Relaxed structures: P6/mmm VB2(10-11) on Pnma NiSi(001)

7 cells of VB2(10-11) on 5 of NiSi(001), with [1-10-1] along [1-10]; the film is strained by +3.7% and −1.1% in the plane and −0.3% along its normal. The learned potential PET-MAD placed the film on the substrate, for up to three pairs of terminations. DFT then relaxed up to 6 Å on each side of the interface, with the rest of the substrate held and the rest of the film rigid, and the same atoms of each slab alone.

The strained slab of P6/mmm VB2(10-11) alone (84 B and 42 V atoms), relaxed in r2SCAN+rVV10:
126
Lattice="3.3285 5.109 0 -13.314 5.109 0 0 0 24" pbc="T T F"
B 0.73 1.222 6.831
B -3.549 1.951 6.831
B 0.255 4.141 6.831
B -4.025 4.871 6.831
B -8.304 5.601 6.831
B -4.5 7.79 6.831
B -8.78 8.52 6.831
V -1.145 2.379 7.23
B 1.142 2.792 7.228
V -5.424 3.108 7.23
B -3.137 3.522 7.228
V -9.704 3.838 7.23
B -7.417 4.252 7.228
V 2.66 4.568 7.23
B -11.696 4.982 7.228
V -1.62 5.298 7.23
B 0.667 5.712 7.228
V -5.9 6.028 7.23
B -3.613 6.441 7.228
V -10.179 6.758 7.23
B -7.892 7.171 7.228
B -1.594 0.798 8.718
B -2.069 3.718 8.718
B -6.349 4.448 8.718
B -10.628 5.177 8.718
B -2.545 6.637 8.718
B -6.824 7.367 8.718
B -11.104 8.097 8.718
V 0.724 1.215 9.09
V -3.556 1.945 9.09
V 0.248 4.134 9.09
V -4.031 4.864 9.09
V -8.311 5.594 9.09
V -4.507 7.784 9.09
V -8.786 8.514 9.09
B -1.25 2.359 9.396
B -5.529 3.089 9.396
B -9.809 3.819 9.396
B 2.554 4.549 9.396
B -1.725 5.279 9.396
B -6.005 6.008 9.396
B -10.284 6.738 9.396
B -0.115 2.564 10.696
B -4.394 3.293 10.696
B -8.674 4.023 10.696
B -0.59 5.483 10.696
B -4.87 6.213 10.696
B -9.149 6.943 10.696
B -9.625 9.862 10.696
V -1.607 0.79 11.032
V -2.082 3.71 11.032
V -6.362 4.439 11.032
V -10.641 5.169 11.032
V -2.558 6.629 11.032
V -6.837 7.359 11.032
V -11.117 8.089 11.032
B 0.694 1.202 11.346
B -3.585 1.932 11.346
B 0.219 4.122 11.346
B -4.061 4.852 11.346
B -8.34 5.582 11.346
B -4.536 7.771 11.346
B -8.816 8.501 11.346
B -2.446 2.141 12.646
B -6.726 2.871 12.646
B 1.358 4.331 12.646
B -2.922 5.061 12.646
B -7.201 5.79 12.646
B -11.481 6.52 12.646
B -7.677 8.71 12.646
V -0.136 2.556 12.973
V -4.416 3.286 12.973
V -8.695 4.015 12.973
V -0.612 5.475 12.973
V -4.891 6.205 12.973
V -9.171 6.935 12.973
V -9.646 9.854 12.973
B -1.642 0.78 13.295
B -2.117 3.699 13.295
B -6.397 4.429 13.295
B -10.676 5.159 13.295
B -2.593 6.619 13.295
B -6.872 7.348 13.295
B -11.152 8.078 13.295
B -0.511 0.986 14.598
B -0.987 3.906 14.598
B -5.266 4.635 14.598
B -9.546 5.365 14.598
B -1.462 6.825 14.598
B -5.742 7.555 14.598
B -10.021 8.285 14.598
V -2.484 2.13 14.892
V -6.764 2.86 14.892
V 1.32 4.32 14.892
V -2.96 5.05 14.892
V -7.239 5.779 14.892
V -11.519 6.509 14.892
V -7.715 8.699 14.892
B -0.17 2.547 15.261
B -4.45 3.277 15.261
B -8.729 4.007 15.261
B -0.646 5.466 15.261
B -4.925 6.196 15.261
B -9.205 6.926 15.261
B -9.68 9.846 15.261
B 0.908 2.744 16.735
B -3.372 3.473 16.735
B -7.651 4.203 16.735
B -11.931 4.933 16.735
B 0.432 5.663 16.735
B -3.847 6.393 16.735
B -8.127 7.123 16.735
V -0.62 0.965 16.757
V -1.096 3.885 16.757
V -5.375 4.615 16.757
V -9.655 5.345 16.757
V -1.571 6.804 16.757
V -5.851 7.534 16.757
V -10.13 8.264 16.757
B -2.472 2.127 17.165
B -6.751 2.857 17.165
B 1.332 4.317 17.165
B -2.947 5.046 17.165
B -7.227 5.776 17.165
B -11.506 6.506 17.165
B -7.702 8.696 17.165
